Relaxed point defects in HgZn4Te5 (R3m)

Each is one defect in a periodic cell, named by the atoms that it adds and removes. Nearby atoms may have rearranged, and its site needn't be the most stable one. Unless it was free, the lattice is the bulk crystal's, which may come from another functional.

Hg in place of one Te atom (Hg8Te34Zn28, charge -3, atomic moments summing to 0.6 μB), relaxed in r2SCAN+rVV10:
70
Lattice="-8.7095 -7.5427 0 2.1774 -11.314 0 0 -2.5142 17.8733" pbc="T T T"
Hg -4.493 -7.597 0.148
Hg -2.14 -11.438 0.262
Hg -2 -3.47 0.301
Hg -6.65 -11.39 0.374
Te -2.12 -8.731 0.992
Te -4.326 -4.913 1.015
Te -4.379 -12.877 1.068
Te 0.441 -12.137 1.056
Te -6.865 -8.727 1.056
Te -0.152 -5.425 1.069
Hg 0.769 -8.862 1.58
Hg -4.955 -15.782 1.731
Zn 0.019 -12.515 3.616
Zn -6.564 -8.81 3.643
Zn -2.2 -8.824 3.606
Zn -4.328 -5.061 3.621
Zn -0.033 -5.047 3.64
Zn -4.369 -12.576 3.66
Zn -6.489 -16.306 3.822
Te -2.149 -13.829 4.528
Te -4.375 -10.068 4.537
Te -2.184 -6.331 4.588
Te -0.018 -2.547 4.566
Te -6.554 -13.781 4.664
Te -0.02 -10.06 4.7
Te -6.491 -6.347 4.674
Zn -2.187 -13.845 7.158
Zn -4.384 -10.073 7.171
Zn -2.208 -6.318 7.192
Zn -0.033 -2.55 7.187
Zn -4.363 -17.645 7.274
Zn -6.557 -13.828 7.266
Zn -0.062 -10.089 7.3
Te -6.564 -18.9 8.096
Te -4.354 -15.108 8.08
Te -2.241 -11.359 8.111
Te -6.55 -11.319 8.106
Te -4.355 -7.586 8.1
Te -0.03 -7.559 8.104
Te -2.201 -3.81 8.064
Zn -6.586 -18.89 10.74
Zn -4.373 -15.111 10.729
Zn -4.389 -7.569 10.733
Zn -0.055 -7.575 10.742
Zn -2.216 -3.806 10.712
Zn -6.58 -11.349 10.755
Zn -2.261 -11.343 10.761
Te -6.562 -16.366 11.548
Te -6.563 -8.829 11.544
Te -2.192 -16.376 11.577
Te -4.412 -12.622 11.65
Te -0.066 -12.614 11.551
Te -2.233 -8.824 11.6
Te -0.041 -5.078 11.598
Zn -6.592 -16.427 14.224
Zn -0.092 -12.596 14.229
Zn -6.635 -8.768 14.199
Zn -2.217 -16.36 14.259
Zn -2.286 -8.805 14.293
Zn -0.054 -5.128 14.291
Zn -4.448 -12.627 14.358
Te -0.129 -10.104 15.011
Te -0.076 -2.579 14.964
Te -4.357 -17.612 15.073
Te -4.472 -10.079 15.099
Te -6.601 -13.92 15.198
Te -2.233 -13.868 15.16
Te -2.235 -6.307 15.188
Hg -6.78 -17.277 17.296
Hg -5.749 -20.061 17.47

Zn in place of one Te atom (Hg7Te34Zn29, charge +2), relaxed in r2SCAN+rVV10:
70
Lattice="-8.7095 -7.5427 0 2.1774 -11.314 0 0 -2.5142 17.8733" pbc="T T T"
Te -4.366 -4.963 1.148
Zn -6.575 -16.33 1.197
Te -4.548 -12.633 1.169
Te 0.068 -12.524 1.168
Te -2.136 -8.992 1.168
Te -6.507 -8.661 1.17
Te 0.086 -5.074 1.182
Zn -4.353 -12.577 3.807
Zn 0.017 -12.592 3.811
Zn -6.569 -8.823 3.808
Zn -2.22 -8.788 3.795
Zn -4.367 -5.001 3.781
Zn -0.049 -5.043 3.823
Zn -6.552 -16.344 4.071
Te -6.548 -13.822 4.631
Te -2.174 -13.824 4.619
Te -4.378 -10.071 4.615
Te -0.032 -10.074 4.617
Te -6.524 -6.301 4.606
Te -2.213 -6.297 4.62
Te -0.004 -2.544 4.644
Zn -4.377 -17.598 7.295
Zn -6.541 -13.838 7.312
Zn -2.184 -13.833 7.268
Zn -4.366 -10.063 7.267
Zn -0.001 -10.056 7.303
Zn -2.19 -6.291 7.269
Zn -0.008 -2.539 7.294
Te -6.536 -18.88 8.111
Te -4.353 -15.095 8.109
Te -6.529 -11.327 8.107
Te -2.182 -11.325 8.096
Te -4.361 -7.557 8.097
Te -0.01 -7.55 8.111
Te -2.19 -3.789 8.109
Zn -4.359 -15.093 10.749
Zn -6.537 -11.322 10.742
Zn -2.176 -11.326 10.734
Zn -4.353 -7.546 10.74
Zn -2.189 -3.776 10.745
Zn -6.537 -18.867 10.751
Zn -0.01 -7.538 10.752
Te -6.539 -16.353 11.585
Te -2.18 -16.363 11.597
Te -4.351 -12.582 11.582
Te -0.002 -12.583 11.593
Te -6.524 -8.812 11.581
Te -2.171 -8.818 11.592
Te -0.004 -5.026 11.592
Zn -6.537 -16.336 14.209
Zn -2.168 -16.343 14.226
Zn -4.347 -12.569 14.207
Zn -0.019 -12.577 14.214
Zn -6.506 -8.819 14.199
Zn -2.179 -8.816 14.221
Zn -0.014 -5.026 14.218
Te -6.533 -13.822 15.032
Te -4.372 -17.627 15.058
Te -2.181 -13.85 15.072
Te -4.336 -10.072 15.082
Te 0.026 -10.078 15.082
Te -2.168 -6.305 15.071
Te 0.007 -2.489 15.054
Hg -6.512 -21.322 17.809
Hg -4.378 -17.619 17.813
Hg -2.276 -14.085 17.837
Hg -6.603 -13.654 17.772
Hg -0.099 -10.069 17.848
Hg -2.076 -6.27 17.839
Hg -4.2 -10.018 17.856

Zn in place of one Te atom (Hg7Te34Zn29, charge -2), relaxed in r2SCAN+rVV10:
70
Lattice="-8.7095 -7.5427 0 2.1774 -11.314 0 0 -2.5142 17.8733" pbc="T T T"
Hg -4.464 -15.935 0.023
Hg 0.075 -8.237 0.035
Hg -1.782 -3.533 0.136
Hg -4.484 -7.511 0.172
Hg -2.205 -11.765 0.28
Hg -6.495 -11.257 0.358
Te -6.869 -8.63 1.043
Te -4.502 -13.06 1.071
Te 0.404 -12.235 1.053
Te -2.411 -9.057 1.136
Te 0.051 -5.414 1.06
Te -4.065 -4.905 1.128
Zn -6.581 -16.077 1.566
Zn -6.546 -8.763 3.644
Zn -4.366 -12.629 3.676
Zn 0.062 -12.493 3.672
Zn -2.199 -8.828 3.725
Zn 0.028 -5.079 3.666
Zn -4.315 -5.015 3.725
Zn -6.498 -16.245 3.862
Te -4.395 -10.092 4.545
Te -2.117 -13.792 4.557
Te 0.011 -10.023 4.648
Te -6.484 -6.274 4.624
Te -2.149 -6.314 4.602
Te 0.014 -2.542 4.555
Te -6.519 -13.76 4.749
Zn -4.325 -17.596 7.238
Zn -2.16 -13.804 7.192
Zn -4.38 -10.069 7.176
Zn -2.167 -6.288 7.215
Zn 0.002 -2.509 7.188
Zn -6.535 -13.785 7.337
Zn -0.029 -10.048 7.256
Te -6.529 -18.848 8.079
Te -4.325 -15.077 8.106
Te -6.538 -11.277 8.146
Te -2.208 -11.31 8.099
Te -4.329 -7.561 8.075
Te -0.001 -7.542 8.135
Te -2.164 -3.771 8.069
Zn -6.548 -18.821 10.726
Zn -2.237 -11.294 10.735
Zn -4.34 -7.516 10.703
Zn -2.177 -3.759 10.709
Zn -4.344 -15.068 10.751
Zn -6.54 -11.294 10.78
Zn -0.016 -7.537 10.77
Te -0.036 -12.553 11.521
Te -6.518 -8.765 11.535
Te -6.528 -16.322 11.612
Te -2.153 -16.33 11.585
Te -2.202 -8.787 11.61
Te -0.003 -5.026 11.61
Te -4.373 -12.572 11.66
Zn -0.07 -12.533 14.171
Zn -6.52 -8.733 14.168
Zn -6.549 -16.332 14.292
Zn -2.171 -16.279 14.253
Zn -4.377 -12.585 14.346
Zn -2.241 -8.779 14.286
Zn 0.016 -5.119 14.28
Te -0.013 -2.519 14.847
Te -0.059 -10.039 15.035
Te -4.323 -17.569 15.056
Te -4.405 -10.043 15.142
Te -6.533 -13.848 15.224
Te -2.169 -13.818 15.194
Te -2.189 -6.267 15.152
Hg -6.578 -20.227 17.384

Zn in place of one Te atom (Hg7Te34Zn29, charge -4), loosely relaxed in r2SCAN+rVV10:
70
Lattice="-8.7095 -7.5427 0 2.1774 -11.314 0 0 -2.5142 17.8733" pbc="T T T"
Hg -6.466 -11.418 0.624
Hg -2.154 -11.166 0.552
Hg -4.516 -7.645 0.556
Hg -2.173 -3.69 0.6
Te -6.922 -8.785 1.147
Te -1.988 -8.509 1.074
Te -4.603 -4.899 1.077
Te -4.19 -12.848 1.174
Te 0.288 -12.342 1.18
Te -0.036 -5.348 1.173
Zn -6.416 -16.447 1.43
Zn -6.534 -16.337 3.713
Zn -4.353 -12.551 3.74
Zn -0.007 -12.548 3.735
Zn -6.564 -8.778 3.716
Zn -2.151 -8.771 3.658
Zn -4.39 -5.018 3.655
Zn 0.017 -5.018 3.729
Te -2.168 -13.83 4.63
Te -4.348 -10.022 4.564
Te -2.191 -6.265 4.591
Te -4.338 -17.602 4.673
Te -6.516 -13.815 4.666
Te -0.018 -10.044 4.665
Te -0.002 -2.517 4.652
Zn -6.533 -13.822 7.249
Zn -2.161 -13.831 7.23
Zn -0.05 -10.075 7.247
Zn -4.368 -10.043 7.176
Zn -2.181 -6.275 7.179
Zn 0.008 -2.516 7.247
Zn -4.33 -17.6 7.254
Te -6.535 -18.851 8.099
Te -4.332 -15.08 8.115
Te -6.517 -11.318 8.114
Te -2.226 -11.324 8.115
Te -0.016 -7.553 8.068
Te -4.324 -7.545 8.091
Te -2.157 -3.785 8.086
Zn -6.539 -18.863 10.738
Zn -4.321 -15.07 10.748
Zn -6.527 -11.36 10.75
Zn -2.243 -11.307 10.747
Zn -0.048 -7.569 10.689
Zn -4.343 -7.514 10.711
Zn -2.133 -3.796 10.707
Te -6.533 -16.322 11.494
Te -0.041 -12.586 11.489
Te -6.5 -8.824 11.484
Te -2.118 -16.319 11.58
Te -2.222 -8.796 11.596
Te 0.015 -5.105 11.585
Te -4.362 -12.594 11.685
Zn -0.086 -12.601 14.147
Zn -6.473 -8.849 14.136
Zn -6.529 -16.28 14.154
Zn -2.042 -16.264 14.285
Zn -2.313 -8.764 14.303
Zn 0.02 -5.216 14.29
Zn -4.364 -12.6 14.399
Te -0.011 -2.607 14.647
Te -4.279 -17.587 14.708
Te -0.048 -10.038 14.765
Te -4.409 -10.079 15.237
Te -6.512 -13.898 15.274
Te -2.145 -13.817 15.255
Te -2.17 -6.31 15.273
Hg -6.409 -20.601 17.369
Hg -5.047 -17.804 17.474
Hg 0.695 -10.453 17.536

Zn in place of one Te atom (Hg7Te34Zn29, charge +1, atomic moments summing to 0.6 μB), relaxed in r2SCAN+rVV10:
70
Lattice="-8.7095 -7.5427 0 2.1774 -11.314 0 0 -2.5142 17.8733" pbc="T T T"
Hg -2.175 -11.806 0.042
Hg -2.009 -3.611 0.007
Hg -4.214 -7.473 0.113
Te -4.501 -12.926 1.071
Te 0.339 -12.337 1.096
Te -6.563 -8.693 1.119
Te -4.346 -4.865 1.079
Te -2.189 -9.119 1.163
Te 0.104 -5.091 1.175
Zn -6.867 -16.143 1.564
Zn -4.361 -12.599 3.702
Zn 0.009 -12.557 3.721
Zn -4.376 -4.995 3.707
Zn -6.564 -8.783 3.752
Zn -2.212 -8.797 3.783
Zn -0.05 -5.035 3.817
Zn -6.63 -16.3 4.048
Te -4.38 -17.573 4.574
Te -2.167 -13.813 4.576
Te -4.392 -10.087 4.565
Te -2.226 -6.295 4.595
Te -0.014 -2.516 4.615
Te -6.548 -13.777 4.675
Te -0.065 -10.086 4.687
Zn -2.176 -13.821 7.229
Zn -4.377 -10.076 7.218
Zn -2.195 -6.29 7.243
Zn -4.366 -17.586 7.251
Zn -6.541 -13.836 7.326
Zn -0.017 -10.062 7.339
Zn -0.012 -2.529 7.26
Te -6.527 -18.871 8.105
Te -4.341 -15.088 8.106
Te -6.538 -11.322 8.11
Te -2.203 -11.327 8.107
Te -4.361 -7.566 8.066
Te -0.02 -7.545 8.124
Te -2.188 -3.785 8.095
Zn -6.537 -18.872 10.747
Zn -6.529 -11.329 10.744
Zn -2.195 -11.331 10.743
Zn -4.339 -7.546 10.709
Zn -2.184 -3.771 10.738
Zn -4.352 -15.093 10.751
Zn -0.017 -7.538 10.765
Te -6.508 -8.813 11.548
Te -6.539 -16.355 11.586
Te -2.171 -16.368 11.591
Te -4.353 -12.589 11.614
Te -0.011 -12.581 11.595
Te -2.178 -8.822 11.603
Te 0.001 -5.026 11.598
Zn -6.497 -16.343 14.224
Zn -2.153 -16.345 14.231
Zn 0.006 -12.625 14.232
Zn -6.504 -8.812 14.163
Zn -2.19 -8.827 14.246
Zn 0.01 -5.047 14.24
Zn -4.338 -12.565 14.257
Te -4.34 -17.636 15.057
Te -2.168 -13.865 15.119
Te -6.516 -13.839 15.072
Te -4.345 -10.066 15.137
Te 0.033 -10.093 15.069
Te -2.152 -6.305 15.092
Te 0.038 -2.516 15.052
Hg -6.244 -20.707 17.79
Hg -4.755 -18.158 17.816
Hg -0.284 -10.059 17.826
Hg -6.429 -13.737 17.854

Zn in place of one Te atom (Hg7Te34Zn29, charge -1, atomic moments summing to 0.6 μB), relaxed in r2SCAN+rVV10:
70
Lattice="-8.7095 -7.5427 0 2.1774 -11.314 0 0 -2.5142 17.8733" pbc="T T T"
Hg 0.065 -8.059 0.02
Hg -1.901 -3.568 0.085
Hg -2.205 -11.803 0.183
Hg -6.531 -11.238 0.199
Hg -4.386 -7.513 0.168
Te -4.538 -12.996 1.079
Te 0.38 -12.259 1.052
Te -2.316 -9.092 1.137
Te -6.773 -8.636 1.066
Te 0.031 -5.309 1.095
Te -4.218 -4.881 1.106
Zn -6.6 -15.996 1.615
Zn -4.378 -12.619 3.705
Zn 0.054 -12.491 3.684
Zn -6.546 -8.762 3.678
Zn -2.196 -8.817 3.743
Zn -4.37 -5.004 3.726
Zn 0.004 -5.047 3.715
Zn -6.569 -16.234 3.927
Te -4.392 -10.083 4.548
Te -4.353 -17.578 4.617
Te -2.13 -13.787 4.553
Te -2.188 -6.297 4.577
Te 0.008 -2.521 4.572
Te -0.015 -10.033 4.679
Te -6.54 -13.741 4.763
Zn -4.338 -17.597 7.247
Zn -2.163 -13.806 7.198
Zn -4.374 -10.065 7.188
Zn -2.171 -6.283 7.205
Zn 0.001 -2.506 7.208
Zn -0.027 -10.055 7.294
Zn -6.541 -13.789 7.36
Te -6.528 -18.854 8.095
Te -4.328 -15.079 8.102
Te -6.535 -11.279 8.139
Te -2.208 -11.317 8.107
Te -4.33 -7.557 8.076
Te -0.013 -7.543 8.132
Te -2.167 -3.772 8.065
Zn -6.537 -18.848 10.737
Zn -4.338 -15.084 10.743
Zn -2.232 -11.31 10.741
Zn -4.339 -7.535 10.715
Zn -2.178 -3.764 10.704
Zn -6.534 -11.31 10.766
Zn -0.017 -7.54 10.765
Te -0.027 -12.567 11.545
Te -6.511 -8.794 11.546
Te -6.529 -16.336 11.589
Te -2.149 -16.345 11.578
Te -4.367 -12.589 11.648
Te -2.188 -8.805 11.624
Te -0.001 -5.03 11.597
Zn -6.525 -16.339 14.248
Zn -2.128 -16.294 14.23
Zn -0.022 -12.579 14.19
Zn -6.512 -8.801 14.169
Zn -4.351 -12.586 14.316
Zn -2.216 -8.822 14.292
Zn 0.023 -5.096 14.252
Te 0.007 -2.537 14.942
Te -4.305 -17.597 14.979
Te 0 -10.078 15.056
Te -2.162 -6.297 15.124
Te -6.519 -13.855 15.17
Te -2.157 -13.84 15.171
Te -4.376 -10.069 15.156
Hg -6.43 -20.345 17.577
Hg -4.554 -18.253 17.754

Zn in place of one Te atom (Hg7Te34Zn29, charge -3, atomic moments summing to 0.6 μB), relaxed in r2SCAN+rVV10:
70
Lattice="-8.7095 -7.5427 0 2.1774 -11.314 0 0 -2.5142 17.8733" pbc="T T T"
Hg -2.231 -11.349 0.344
Hg -6.497 -11.373 0.42
Hg -4.463 -7.519 0.393
Hg -2.002 -3.6 0.397
Te -4.332 -12.938 1.102
Te 0.292 -12.259 1.113
Te -6.817 -8.746 1.114
Te -2.112 -8.705 1.109
Te -0.006 -5.369 1.095
Te -4.388 -4.842 1.107
Zn -6.494 -16.382 1.555
Zn -4.363 -12.594 3.692
Zn 0.018 -12.51 3.696
Zn -6.546 -8.772 3.708
Zn -2.185 -8.808 3.699
Zn -4.362 -5.009 3.694
Zn 0.025 -5.049 3.678
Zn -6.525 -16.338 3.84
Te -2.149 -13.807 4.595
Te -4.368 -10.071 4.559
Te -2.176 -6.283 4.584
Te 0.001 -2.529 4.588
Te -6.518 -13.808 4.691
Te -0.024 -10.046 4.695
Te -6.487 -6.292 4.682
Zn -2.161 -13.814 7.207
Zn -4.373 -10.068 7.182
Zn -2.166 -6.278 7.185
Zn 0.001 -2.514 7.201
Zn -4.313 -17.605 7.274
Zn -6.531 -13.806 7.281
Zn -0.047 -10.07 7.284
Te -6.527 -18.857 8.092
Te -4.326 -15.078 8.109
Te -6.536 -11.302 8.125
Te -2.223 -11.325 8.126
Te -4.309 -7.563 8.09
Te -0.006 -7.547 8.101
Te -2.162 -3.778 8.072
Zn -6.54 -18.857 10.731
Zn -4.324 -15.072 10.745
Zn -0.041 -7.551 10.727
Zn -4.342 -7.523 10.714
Zn -2.164 -3.783 10.702
Zn -6.541 -11.332 10.76
Zn -2.244 -11.308 10.755
Te -6.531 -16.323 11.524
Te -0.038 -12.577 11.511
Te -6.509 -8.804 11.519
Te -2.136 -16.331 11.592
Te -2.214 -8.796 11.614
Te -0.003 -5.065 11.599
Te -4.376 -12.586 11.68
Zn -6.558 -16.29 14.178
Zn -0.072 -12.537 14.161
Zn -6.506 -8.804 14.16
Zn -2.104 -16.265 14.278
Zn -2.3 -8.75 14.302
Zn 0 -5.16 14.284
Zn -4.394 -12.567 14.376
Te -4.324 -17.567 14.845
Te -0.026 -2.561 14.76
Te -0.059 -10.01 14.882
Te -6.535 -13.869 15.237
Te -2.166 -13.795 15.201
Te -4.414 -10.049 15.221
Te -2.189 -6.276 15.239
Hg -6.362 -20.589 17.453
Hg -4.829 -18.115 17.617
Hg 0.553 -10.599 17.659
